Fr4Ag3AuS4 (C2/m)

Fr4Ag3AuS4 was derived from FrAgS (Cmcm; itself a constructed crystal) by replacing 25% of the Ag by Au in an ordered pattern.

Method
The geometry is from r2SCAN (our DFT code, 500 eV cutoff) under symmetry constraints. Single-point runs followed with the hybrid HSE06 (our DFT code) and the hybrid HISS+SOC (our DFT code). Values from PBEsol (our DFT code) follow a separate relaxation.

Computing times, on virtual CPUs of a shared AMD EPYC server
Method | k-points | One run
r2SCAN (our DFT code) | 4×4×4 | 2.2 min on 2 CPUs
PBEsol (our DFT code) | 4×4×4 | 96 s on 1 CPU
HSE06 (our DFT code) | 2×2×2 | 53 s on 2 CPUs
HISS+SOC (our DFT code) | 2×2×2 | 3.8 min on 6 CPUs
One run is the wall time to compute the 12-atom cell from scratch, at fixed geometry with those k-points, plus any analysis of its bands, orbitals and charges, which differs between methods.

The formation energy's elemental references include the S8 molecule. HISS is a doubly range-separated hybrid on PBE, with exact exchange only at middle range.

Structure
The crystal is monoclinic, C2/m (No. 12), with a = 15.862 Å, b = 7.243 Å, c = 9.033 Å, β = 124.3°. Its sites are S 4i (0.3773, 0, 0.570), 4i (0.8731, 0, 0.055); Au 2a (0, 0, 0); Ag 2d (0, 1/2, 1/2), 4i (0.2551, 0, 0.257); Fr 4i (0.3741, 0, 0.002), 4i (0.1230, 0, 0.485).

Properties
Property | Method and value
Band gap (eV) | r2SCAN gives 2.06, HSE06 gives 2.62, PBEsol gives 1.57, HISS+SOC gives 2.93
Formation energy (eV/atom) | r2SCAN gives −0.811, PBEsol gives −0.654
Volume per atom (Å³) | r2SCAN gives 35.72, PBEsol gives 34.30
Bulk modulus (GPa) | PBEsol gives 9
Harmonic-mean electron mass (m_e) | r2SCAN gives 0.362, PBEsol gives 0.339
Harmonic-mean hole mass (m_e) | r2SCAN gives 1.11, PBEsol gives 0.99
Long-wavelength refractive index | r2SCAN gives 2.01, PBEsol gives 2.13
Shear modulus (GPa) | PBEsol gives 5

In r2SCAN the gap is indirect; the valence edge is mainly S p.

Stability
At 0 K, r2SCAN finds a vibration that is very soft or unstable, though PBEsol in the program VASP finds no imaginary vibration at the zone centre.